Relaxed surfaces of LiGe2As3O12 (R-3c)

Miller indices refer to the conventional cell with roughly a = 8.6 Å, c = 21.4 Å. A slab's termination, or an adsorbate's site, needn't be the most stable one. Unless it was free, the lattice is the bulk crystal's, which may come from another functional.

A (01-12) slab (12 As, 8 Ge, 4 Li and 48 O atoms), relaxed in r2SCAN+rVV10 with the first 30 atoms held:
72
Lattice="8.5272 0 0 0 8.6293 0 0 0 26.1899" pbc="T T F"
O 0.901 5.901 11.007
O 5.165 7.043 11.007
O 3.401 5.189 11.239
O 7.665 7.755 11.239
Ge 6.006 0 11.428
Ge 1.742 4.315 11.428
As 2.858 1.237 11.801
As 7.122 3.078 11.801
O 4.494 0.923 11.939
O 0.23 3.392 11.939
O 7.123 1.41 11.991
O 2.86 2.905 11.991
O 1.878 0.535 12.97
O 6.141 3.779 12.97
Li 8.322 0 13.095
Li 4.058 4.315 13.095
O 1.975 4.85 13.22
O 6.238 8.094 13.22
O 5.257 5.724 14.199
O 0.993 7.22 14.199
O 7.886 5.238 14.251
O 3.622 7.706 14.251
As 0.995 5.551 14.389
As 5.258 7.393 14.389
Ge 2.111 0 14.762
Ge 6.374 4.315 14.762
O 0.451 0.874 14.951
O 4.715 3.44 14.951
O 2.951 1.586 15.183
O 7.215 2.728 15.183
O 1.49 4.014 6.959
O 6.255 0.562 7.059
Li 8.022 0.403 7.58
O 1.131 1.404 8.038
O 3.665 0.808 8.125
As 5.335 1.21 8.237
O 5.221 2.925 8.183
As 1.003 3.179 8.238
O 7.791 3.145 8.478
O 4.906 5.319 8.815
O 0.556 7.767 8.832
Ge 2.185 0.123 8.862
Ge 6.358 4.167 8.903
O 7.407 5.753 9.091
O 2.968 7.097 9.213
O 6.014 0.671 9.71
O 1.762 3.599 9.709
As 4.106 6.17 10.042
As 8.365 6.758 10.04
O 1.962 0.746 10.485
O 6.151 3.678 10.577
O 6.229 7.993 15.613
O 1.89 5.061 15.705
As 8.274 1.855 16.148
As 4.015 2.443 16.15
O 6.365 4.986 16.48
O 2.09 7.914 16.481
O 0.884 2.782 16.977
O 4.973 1.438 17.099
Ge 1.668 4.437 17.328
Ge 6.022 8.482 17.287
O 7.474 1.004 17.375
O 3.297 3.452 17.358
O 4.589 7.46 17.712
As 7.044 5.525 17.953
O 7.159 7.24 18.007
As 2.85 7.494 17.952
O 0.187 5.123 18.065
O 2.722 5.719 18.152
Li 4.358 4.717 18.61
O 6.124 4.877 19.131
O 2.363 8.328 19.231

A (10-14) slab (18 As, 12 Ge, 6 Li and 72 O atoms), relaxed in r2SCAN+rVV10 with the first 44 atoms held:
108
Lattice="8.6293 0 0 0 12.1317 0 0 0 26.95" pbc="T T F"
O 3.652 3.13 11.195
O 4.978 9.196 11.195
O 8.094 5.937 11.293
O 0.535 12.003 11.293
O 3.779 5.689 11.394
O 4.85 11.755 11.394
O 0.663 2.43 11.492
O 7.966 8.496 11.492
Ge 0 4.149 11.556
Ge 0 10.215 11.556
O 2.905 0.867 12.258
As 1.237 1.057 12.253
O 5.724 6.933 12.258
As 7.393 7.123 12.253
O 7.043 3.743 12.404
O 1.586 9.809 12.404
O 5.189 1.628 12.787
O 3.44 7.694 12.787
O 0.923 4.686 13.059
O 7.706 10.752 13.059
As 6.156 2.816 13.475
Li 4.315 5.849 13.475
As 2.473 8.882 13.475
Li 4.315 11.915 13.475
O 0.923 0.946 13.891
O 7.706 7.012 13.891
O 5.189 4.004 14.163
O 3.44 10.07 14.163
O 7.043 1.889 14.546
O 1.586 7.955 14.546
As 1.237 4.576 14.697
O 2.905 4.765 14.692
As 7.393 10.641 14.697
O 5.724 10.831 14.692
Ge 0 1.483 15.394
Ge 0 7.549 15.394
O 0.663 3.203 15.458
O 7.966 9.268 15.458
O 4.85 6.009 15.556
O 3.779 12.075 15.556
O 0.535 5.761 15.657
O 8.094 11.827 15.657
O 3.652 2.502 15.755
O 4.978 8.568 15.755
O 4.577 5.636 6.968
O 4.052 11.702 6.968
O 3.921 2.398 7.057
O 4.708 8.464 7.057
O 1.644 0.792 7.574
O 6.985 6.858 7.574
Ge 4.508 3.982 7.693
Ge 4.121 10.048 7.693
As 3.238 0.936 7.801
As 5.391 7.002 7.801
O 6.154 3.638 8.066
O 2.475 9.704 8.066
O 7.788 1.416 8.477
O 0.841 7.482 8.477
O 3.295 4.442 8.852
O 5.334 10.507 8.852
Li 0.411 0.109 8.978
Li 8.218 6.175 8.978
As 6.976 2.599 9.218
As 1.653 8.665 9.218
O 3.565 0.902 9.47
O 5.064 6.968 9.47
O 7.802 3.902 9.902
O 0.828 9.968 9.902
O 5.874 1.972 10.318
O 2.755 8.038 10.318
As 3.02 4.492 10.52
O 1.394 4.736 10.476
As 5.609 10.558 10.52
O 7.236 10.802 10.476
Ge 4.337 1.418 11.109
Ge 4.293 7.484 11.109
Ge 4.337 4.215 15.841
Ge 4.293 10.28 15.841
As 3.02 1.14 16.43
As 5.609 7.206 16.43
O 1.394 0.897 16.474
O 7.236 6.963 16.474
O 5.874 3.66 16.632
O 2.755 9.726 16.632
O 7.802 1.731 17.048
O 0.828 7.796 17.048
O 3.565 4.73 17.48
O 5.064 10.796 17.48
As 6.976 3.033 17.732
As 1.653 9.099 17.732
Li 0.411 5.523 17.972
Li 8.218 11.589 17.972
O 3.295 1.191 18.098
O 5.334 7.257 18.098
O 7.788 4.217 18.473
O 0.841 10.283 18.473
O 6.154 1.995 18.884
O 2.475 8.061 18.884
As 3.238 4.697 19.149
As 5.391 10.763 19.149
Ge 4.508 1.65 19.257
Ge 4.121 7.716 19.257
O 1.644 4.841 19.376
O 6.985 10.906 19.376
O 3.921 3.234 19.893
O 4.708 9.3 19.893
O 4.052 6.062 19.982
O 4.577 12.128 19.982

A (11-26) slab (24 As, 16 Ge, 8 Li and 96 O atoms), relaxed in r2SCAN+rVV10 with the first 62 atoms held:
144
Lattice="12.1317 0 0 5.9936 13.6279 0 0 0 26.6379" pbc="T T F"
Ge 4.221 7.365 11.093
Ge 10.287 7.365 11.093
As 2.888 0.918 11.196
O 6.009 7.956 11.175
As 10.641 10.64 11.196
O 13.071 4.387 11.335
O 13.078 12.943 11.285
O 14.634 6.756 11.361
O 14.021 10.355 11.448
O 1.701 2.052 11.547
O 12.075 6.939 11.51
O 10.831 9.057 11.722
O 7.012 11.19 11.863
O 16.818 13.204 12.076
O 7.005 1.709 12.217
O 5.761 3.826 12.429
O 4.004 8.714 12.392
O 3.815 0.411 12.491
O 3.203 4.01 12.577
O 4.765 6.379 12.604
As 7.195 0.126 12.743
As 14.948 9.847 12.743
O 10.752 11.45 12.653
O 11.827 2.81 12.764
Ge 7.549 3.4 12.846
Ge 13.615 3.4 12.846
O 10.07 7.053 12.939
O 9.268 2.75 12.992
As 4.576 4.793 13.121
O 7.955 5.172 13.155
Li 5.849 8.099 13.319
Li 11.915 8.099 13.319
O 15.875 11.025 13.483
As 7.123 11.404 13.517
O 14.562 13.447 13.646
O 13.76 9.144 13.699
Ge 10.215 12.797 13.792
Ge 16.281 12.797 13.792
As 10.641 2.444 13.895
As 8.882 6.35 13.895
O 12.003 13.388 13.874
O 13.078 4.747 13.984
O 6.933 9.818 14.034
O 1.889 2.159 14.147
O 8.496 12.187 14.061
O 7.694 7.483 14.246
O 5.937 12.371 14.209
O 10.831 0.86 14.421
O 7.012 2.994 14.562
O 4.686 5.008 14.775
O 12.999 7.141 14.916
O 4.004 0.518 15.091
O 11.755 9.258 15.128
O 9.809 5.842 15.19
O 9.196 9.441 15.277
O 10.759 11.811 15.303
As 2.816 1.651 15.442
O 10.752 3.254 15.353
As 13.189 5.557 15.442
O 5.689 8.241 15.463
Ge 7.477 8.832 15.545
Ge 13.543 8.832 15.545
O 12.019 6.477 7.035
O 9.228 6.569 7.137
O 10.794 8.983 7.069
O 16.012 9.529 7.153
O 6 6.011 7.278
O 3.166 6.232 7.322
As 10.65 7.464 7.631
Ge 13.622 6.655 7.828
Ge 7.659 6.186 7.98
As 4.555 5.525 8.186
O 13.644 8.344 8.21
O 4.474 3.91 8.26
Li 12.089 9.908 8.278
As 15.1 9.371 8.459
O 8.006 4.646 8.69
O 13.957 10.683 8.734
O 7.37 7.703 8.75
O 13.326 5.636 9.208
O 10.849 7.56 9.322
O 7.055 10.071 9.473
Li 5.017 2.832 9.749
O 5.748 12.122 9.698
O 10.866 1.105 9.826
O 10.529 3.887 9.796
O 4.676 6.153 9.764
O 15.823 8.734 9.848
O 15.284 12.44 9.898
O 3.943 1.461 10.074
As 9.042 4.435 10.118
O 11.904 10.975 10.063
As 7.257 8.563 10.205
O 9.293 11.097 10.29
Ge 13.738 11.623 10.277
Ge 7.437 11.684 10.255
As 16.741 13.216 10.384
O 7.869 13.382 10.423
Li 11.678 2.582 10.641
O 9.117 6.053 10.661
As 13.275 5.947 10.877
O 7.867 3.65 11.005
O 8.632 8.446 11.114
O 15.203 7.732 15.544
O 15.957 12.569 15.605
As 10.553 10.245 15.761
O 14.729 10.145 15.961
Li 12.182 13.621 16.005
O 3.855 2.808 16.205
As 7.126 3.006 16.249
O 2.429 5.116 16.344
Ge 4.19 4.52 16.352
Ge 10.179 4.608 16.371
O 11.969 5.145 16.538
As 4.44 7.686 16.458
As 14.813 11.764 16.511
O 1.761 1.119 16.565
O 8.531 3.855 16.73
Li 6.588 13.396 16.748
O 6.975 1.504 16.836
O 8.067 7.52 16.798
O 13.331 12.326 16.844
O 7.005 10.038 16.869
O 5.927 4.09 16.966
O 4.68 6.14 17.171
O 12.996 8.639 17.331
O 10.489 10.478 17.432
O 9.924 5.548 17.879
O 4.352 8.521 17.921
O 15.928 11.593 17.869
As 8.76 6.768 18.149
Li 6.193 5.448 18.313
O 7.157 12.356 18.263
As 7.131 10.746 18.416
Ge 16.179 10.076 18.669
O 9.951 7.824 18.839
Ge 10.17 9.537 18.867
As 13.224 8.738 19.03
O 7.569 6.299 19.157
O 8.512 10.11 19.321
O 14.581 9.843 19.415
O 5.712 10.235 19.356
O 11.785 9.68 19.604
O 13.389 7.343 19.799

A (01-12) slab (18 As, 12 Ge, 6 Li and 72 O atoms), relaxed in r2SCAN+rVV10 with the first 42 atoms held:
108
Lattice="8.5272 0 0 0 8.6293 0 0 0 32.2549" pbc="T T F"
O 1.878 0.535 12.97
O 6.141 3.779 12.97
Li 8.322 0 13.095
Li 4.058 4.315 13.095
O 1.975 4.85 13.22
O 6.238 8.094 13.22
O 5.257 5.724 14.199
O 0.993 7.22 14.199
O 7.886 5.238 14.251
O 3.622 7.706 14.251
As 0.995 5.551 14.389
As 5.258 7.393 14.389
Ge 2.111 0 14.762
Ge 6.374 4.315 14.762
O 0.451 0.874 14.951
O 4.715 3.44 14.951
O 2.951 1.586 15.183
O 7.215 2.728 15.183
O 1.733 4.978 15.775
O 5.996 7.966 15.775
As 8.27 1.841 16.127
As 4.007 2.473 16.127
O 6.281 4.978 16.48
O 2.017 7.966 16.48
O 5.062 1.586 17.072
O 0.799 2.728 17.072
O 7.562 0.874 17.304
O 3.298 3.44 17.304
Ge 5.903 0 17.493
Ge 1.639 4.315 17.493
As 7.019 5.551 17.866
As 2.755 7.393 17.866
O 0.128 5.238 18.004
O 4.391 7.706 18.004
O 2.757 5.724 18.056
O 7.02 7.22 18.056
O 6.039 4.85 19.035
O 1.775 8.094 19.035
Li 8.219 0 19.16
Li 3.955 4.315 19.16
O 6.136 0.535 19.285
O 1.872 3.779 19.285
O 6.255 0.568 7.314
O 1.848 4.102 7.315
Li 8.03 0.44 7.632
O 3.559 0.977 7.896
O 7.725 3.17 8.009
O 1.074 1.425 8.079
As 5.192 1.329 8.283
O 5.161 3.054 8.267
As 0.934 3.181 8.256
Ge 2.235 0.193 8.836
Ge 6.47 4.191 8.846
O 7.742 5.586 8.802
O 5.228 5.582 8.92
O 3.092 7.178 8.902
O 0.607 7.824 8.86
O 5.361 0.88 9.911
As 4.05 6.244 9.935
As 8.353 6.707 9.9
O 1.08 3.363 9.951
O 2.287 0.702 10.508
O 6.529 3.755 10.547
O 3.263 5.015 10.768
O 7.301 7.606 10.849
O 0.799 5.964 11.064
O 4.679 7.184 11.203
Ge 5.825 0.005 11.435
Ge 1.622 4.304 11.408
O 7.175 1.323 11.846
As 2.929 1.316 11.929
As 7.182 3.013 11.901
O 2.865 2.982 11.974
O 4.524 1.023 12.317
O 0.223 3.407 12.302
O 3.489 1.023 19.938
O 7.791 3.407 19.953
As 5.084 1.316 20.326
O 5.149 2.982 20.281
O 0.838 1.323 20.409
As 0.832 3.013 20.354
Ge 2.189 0.005 20.82
Ge 6.392 4.304 20.847
O 3.335 7.184 21.052
O 7.214 5.964 21.191
O 0.713 7.606 21.406
O 4.75 5.015 21.487
O 5.727 0.702 21.747
O 1.484 3.755 21.707
O 2.652 0.88 22.344
O 6.934 3.363 22.304
As 3.963 6.244 22.32
As 8.188 6.707 22.355
O 2.785 5.582 23.335
Ge 5.778 0.193 23.419
Ge 1.543 4.191 23.409
O 4.922 7.178 23.353
O 7.406 7.824 23.395
O 0.272 5.586 23.453
As 2.821 1.329 23.972
O 2.852 3.054 23.988
As 7.08 3.181 23.999
O 6.939 1.425 24.176
O 0.288 3.17 24.246
O 4.454 0.977 24.359
Li 8.51 0.44 24.623
O 1.759 0.568 24.941
O 6.166 4.102 24.94

A (10-14) slab (30 As, 20 Ge, 10 Li and 120 O atoms), relaxed in r2SCAN+rVV10 with the first 68 atoms held:
180
Lattice="8.6293 0 0 0 12.1317 0 0 0 35.4759" pbc="T T F"
O 0.923 0.946 13.891
O 7.706 7.012 13.891
O 5.189 4.004 14.163
O 3.44 10.07 14.163
O 7.043 1.889 14.546
O 1.586 7.955 14.546
As 1.237 4.576 14.697
O 2.905 4.765 14.692
As 7.393 10.641 14.697
O 5.724 10.831 14.692
Ge 0 1.483 15.394
Ge 0 7.549 15.394
O 0.663 3.203 15.458
O 7.966 9.268 15.458
O 4.85 6.009 15.556
O 3.779 12.075 15.556
O 0.535 5.761 15.657
O 8.094 11.827 15.657
O 3.652 2.502 15.755
Ge 4.315 4.221 15.819
O 4.978 8.568 15.755
Ge 4.315 10.287 15.819
O 1.41 0.939 16.521
As 3.078 1.129 16.516
O 7.22 7.005 16.521
As 5.551 7.195 16.516
O 5.901 3.815 16.667
O 2.728 9.881 16.667
O 7.755 1.701 17.05
O 0.874 7.766 17.05
O 3.392 4.759 17.322
O 5.238 10.824 17.322
As 6.788 2.888 17.738
Li 0 5.921 17.738
As 1.841 8.954 17.738
Li 0 11.987 17.738
O 3.392 1.018 18.154
O 5.238 7.084 18.154
O 7.755 4.076 18.426
O 0.874 10.142 18.426
O 5.901 1.962 18.809
O 2.728 8.027 18.809
As 3.078 4.648 18.96
O 1.41 4.838 18.955
As 5.551 10.714 18.96
O 7.22 10.904 18.955
Ge 4.315 1.556 19.657
O 3.652 3.275 19.721
Ge 4.315 7.622 19.657
O 4.978 9.341 19.721
O 0.535 0.016 19.819
O 8.094 6.082 19.819
O 3.779 5.833 19.92
O 4.85 11.899 19.92
O 0.663 2.574 20.017
O 7.966 8.64 20.017
Ge 0 4.294 20.082
Ge 0 10.359 20.082
O 2.905 1.011 20.784
As 1.237 1.201 20.779
O 5.724 7.077 20.784
As 7.393 7.267 20.779
O 7.043 3.888 20.93
O 1.586 9.953 20.93
O 5.189 1.773 21.313
O 3.44 7.839 21.313
O 0.923 4.831 21.585
O 7.706 10.897 21.585
O 3.979 2.373 7.117
O 4.65 8.439 7.117
O 4.503 5.665 7.253
O 4.126 11.731 7.253
O 1.62 0.804 7.555
O 7.01 6.87 7.555
Ge 4.555 3.95 7.819
Ge 4.074 10.016 7.819
As 3.195 0.99 7.887
O 6.261 3.628 7.933
As 5.434 7.056 7.887
O 2.368 9.694 7.933
O 7.555 1.245 8.763
O 1.074 7.311 8.763
Li 0.429 0.161 9.034
O 3.299 4.095 9.01
Li 8.2 6.227 9.034
O 5.33 10.16 9.01
As 6.899 2.642 9.24
As 1.73 8.708 9.24
O 3.316 1.075 9.586
O 5.313 7.14 9.586
O 7.85 3.881 9.87
O 0.78 9.947 9.87
O 5.485 2.487 10.168
O 3.145 8.553 10.168
O 1.394 4.822 10.539
O 7.235 10.888 10.539
As 3.008 4.476 10.638
As 5.622 10.542 10.638
Ge 4.253 1.527 11.133
Ge 4.376 7.593 11.133
O 3.837 5.775 11.249
O 4.792 11.841 11.249
O 7.985 5.947 11.255
O 0.644 12.013 11.255
O 0.656 2.448 11.521
Ge 8.607 4.19 11.542
O 7.974 8.514 11.521
Ge 0.022 10.256 11.542
O 3.444 3.172 11.581
O 5.186 9.237 11.581
O 2.926 0.849 12.28
As 1.255 1.076 12.262
O 5.703 6.915 12.28
As 7.374 7.142 12.262
O 7.044 3.764 12.406
O 1.585 9.83 12.406
O 5.281 1.607 12.714
O 3.348 7.673 12.714
O 0.884 4.732 13.073
O 7.745 10.798 13.073
As 6.168 2.825 13.47
Li 4.348 5.9 13.488
As 2.461 8.891 13.47
Li 4.281 11.966 13.488
As 6.168 2.952 22.006
Li 4.281 5.943 21.988
As 2.461 9.018 22.006
Li 4.348 12.009 21.988
O 0.884 1.045 22.403
O 7.745 7.111 22.403
O 5.281 4.17 22.762
O 3.348 10.236 22.762
O 7.044 2.013 23.07
O 1.585 8.079 23.07
As 1.255 4.701 23.214
O 2.926 4.928 23.196
As 7.374 10.767 23.214
O 5.703 10.994 23.196
Ge 8.607 1.587 23.934
O 3.444 2.605 23.895
Ge 0.022 7.652 23.934
O 5.186 8.671 23.895
O 0.656 3.329 23.955
O 7.974 9.395 23.955
O 3.837 0.002 24.227
O 0.644 5.896 24.221
O 4.792 6.068 24.227
O 7.985 11.962 24.221
Ge 4.253 4.25 24.343
Ge 4.376 10.316 24.343
As 3.008 1.301 24.838
As 5.622 7.367 24.838
O 1.394 0.955 24.937
O 7.235 7.021 24.937
O 5.485 3.29 25.308
O 3.145 9.356 25.308
O 7.85 1.896 25.606
O 0.78 7.962 25.606
O 3.316 4.702 25.89
O 5.313 10.768 25.89
As 6.899 3.135 26.236
As 1.73 9.201 26.236
Li 0.429 5.616 26.442
Li 8.2 11.682 26.442
O 3.299 1.682 26.465
O 5.33 7.748 26.465
O 7.555 4.532 26.713
O 1.074 10.598 26.713
O 6.261 2.149 27.543
O 2.368 8.214 27.543
As 3.195 4.787 27.589
As 5.434 10.853 27.589
Ge 4.555 1.827 27.657
Ge 4.074 7.893 27.657
O 1.62 4.973 27.921
O 7.01 11.038 27.921
O 4.503 0.111 28.223
O 4.126 6.177 28.223
O 3.979 3.404 28.359
O 4.65 9.47 28.359
